Relaxed point defects in YGeSi (Cmcm)

Each is one defect in a periodic cell, named by the atoms that it adds and removes. Nearby atoms may have rearranged, and its site needn't be the most stable one. Unless it was free, the lattice is the bulk crystal's, which may come from another functional.

One Y vacancy (Ge18Si18Y17), relaxed in r2SCAN:
53
Lattice="-5.9152 -8.3377 0 0 -16.6754 0 0 0 11.4416" pbc="T T T"
Ge -3.994 -20.972 0.953
Si -1.958 -17.39 0.953
Y -3.91 -14.945 0.953
Ge -1.921 -12.635 0.953
Si -3.957 -9.052 0.953
Si 0 -9.034 0.953
Y -2.005 -6.607 0.953
Ge 0 -4.293 0.953
Si -1.886 -15.988 2.826
Ge -3.925 -12.439 2.849
Si -4.029 -7.65 2.826
Ge -1.99 -4.101 2.849
Y -3.941 -18.416 2.864
Ge 0 -12.395 2.869
Y -1.974 -10.078 2.864
Si 0 -7.637 2.855
Y 0 -1.773 2.867
Y -3.923 -14.929 4.744
Y -1.992 -6.592 4.744
Ge -3.946 -20.928 4.763
Si -1.966 -17.358 4.757
Y 0 -14.918 4.776
Ge -1.969 -12.591 4.763
Si -3.95 -9.02 4.757
Si 0 -9.028 4.765
Ge 0 -4.283 4.766
Y -3.951 -18.435 6.674
Si -1.964 -15.983 6.674
Ge -3.954 -12.428 6.674
Ge 0 -12.427 6.674
Y -1.964 -10.098 6.674
Si -3.951 -7.645 6.674
Si 0 -7.631 6.674
Ge -1.962 -4.09 6.674
Y 0 -1.763 6.674
Ge -3.946 -20.928 8.585
Si -1.966 -17.358 8.591
Y -3.923 -14.929 8.604
Y 0 -14.918 8.573
Ge -1.969 -12.591 8.585
Si -3.95 -9.02 8.591
Si 0 -9.028 8.584
Y -1.992 -6.592 8.604
Ge 0 -4.283 8.583
Y -3.941 -18.416 10.485
Si -1.886 -15.988 10.523
Ge -3.925 -12.439 10.499
Ge 0 -12.395 10.479
Y -1.974 -10.078 10.485
Si -4.029 -7.65 10.523
Si 0 -7.637 10.493
Ge -1.99 -4.101 10.499
Y 0 -1.773 10.481

One Ge vacancy (Ge17Si18Y18), relaxed in r2SCAN:
53
Lattice="-5.9152 -8.3377 0 0 -16.6754 0 0 0 11.4416" pbc="T T T"
Ge -3.9 -20.911 0.953
Si -1.927 -17.412 0.953
Y -3.883 -14.92 0.953
Y 0 -14.91 0.953
Ge -2.015 -12.573 0.953
Si -3.988 -9.074 0.953
Si 0 -9.005 0.953
Y -2.032 -6.582 0.953
Si 0 -7.611 2.846
Y -3.95 -18.415 2.852
Si -1.943 -16.008 2.855
Ge -3.835 -12.434 2.929
Ge 0 -12.415 2.895
Y -1.966 -10.078 2.852
Si -3.972 -7.671 2.855
Ge -2.08 -4.096 2.929
Y 0 -1.797 2.909
Ge -3.912 -20.935 4.736
Ge -2.004 -12.597 4.736
Ge 0 -4.28 4.724
Si -1.963 -17.382 4.771
Y -3.935 -14.933 4.767
Y 0 -14.909 4.784
Si -3.953 -9.045 4.771
Si 0 -9.007 4.758
Y -1.981 -6.595 4.767
Y -3.952 -18.42 6.674
Si -1.962 -15.992 6.674
Ge -3.872 -12.432 6.674
Ge 0 -12.402 6.674
Y -1.964 -10.082 6.674
Si -3.953 -7.655 6.674
Si 0 -7.638 6.674
Ge -2.043 -4.094 6.674
Y 0 -1.784 6.674
Ge -3.912 -20.935 8.613
Si -1.963 -17.382 8.577
Y -3.935 -14.933 8.582
Y 0 -14.909 8.565
Ge -2.004 -12.597 8.613
Si -3.953 -9.045 8.577
Si 0 -9.007 8.59
Y -1.981 -6.595 8.582
Ge 0 -4.28 8.625
Ge -3.835 -12.434 10.42
Ge -2.08 -4.096 10.42
Y 0 -1.797 10.439
Y -3.95 -18.415 10.496
Si -1.943 -16.008 10.494
Ge 0 -12.415 10.453
Y -1.966 -10.078 10.496
Si -3.972 -7.671 10.494
Si 0 -7.611 10.502

One Si vacancy (Ge18Si17Y18), relaxed in r2SCAN:
53
Lattice="-5.9152 -8.3377 0 0 -16.6754 0 0 0 11.4416" pbc="T T T"
Ge -3.957 -20.94 0.953
Si -2.028 -17.399 0.953
Y -3.978 -14.929 0.953
Y 0 -14.948 0.953
Ge -1.958 -12.603 0.953
Si -3.888 -9.061 0.953
Y -1.937 -6.591 0.953
Ge 0 -4.253 0.953
Ge 0 -12.418 2.839
Si 0 -7.826 2.8
Y -3.966 -18.452 2.877
Si -1.979 -15.986 2.857
Ge -3.953 -12.401 2.86
Y -1.95 -10.114 2.877
Si -3.937 -7.648 2.857
Ge -1.962 -4.063 2.86
Y 0 -1.732 2.854
Y -3.976 -14.937 4.738
Y -1.939 -6.599 4.738
Ge -3.939 -20.95 4.778
Si -1.98 -17.36 4.768
Y 0 -14.931 4.764
Ge -1.976 -12.613 4.778
Si -3.935 -9.022 4.768
Si 0 -8.987 4.779
Ge 0 -4.265 4.762
Y -3.953 -18.431 6.674
Si -1.991 -15.961 6.674
Ge -3.938 -12.411 6.674
Ge 0 -12.416 6.674
Y -1.962 -10.093 6.674
Si -3.924 -7.623 6.674
Si 0 -7.621 6.674
Ge -1.977 -4.073 6.674
Y 0 -1.753 6.674
Ge -3.939 -20.95 8.57
Si -1.98 -17.36 8.58
Y -3.976 -14.937 8.611
Y 0 -14.931 8.584
Ge -1.976 -12.613 8.57
Si -3.935 -9.022 8.58
Si 0 -8.987 8.57
Y -1.939 -6.599 8.611
Ge 0 -4.265 8.587
Y -3.966 -18.452 10.471
Si -1.979 -15.986 10.491
Ge -3.953 -12.401 10.488
Ge 0 -12.418 10.509
Y -1.95 -10.114 10.471
Si 0 -7.826 10.548
Si -3.937 -7.648 10.491
Ge -1.962 -4.063 10.488
Y 0 -1.732 10.495
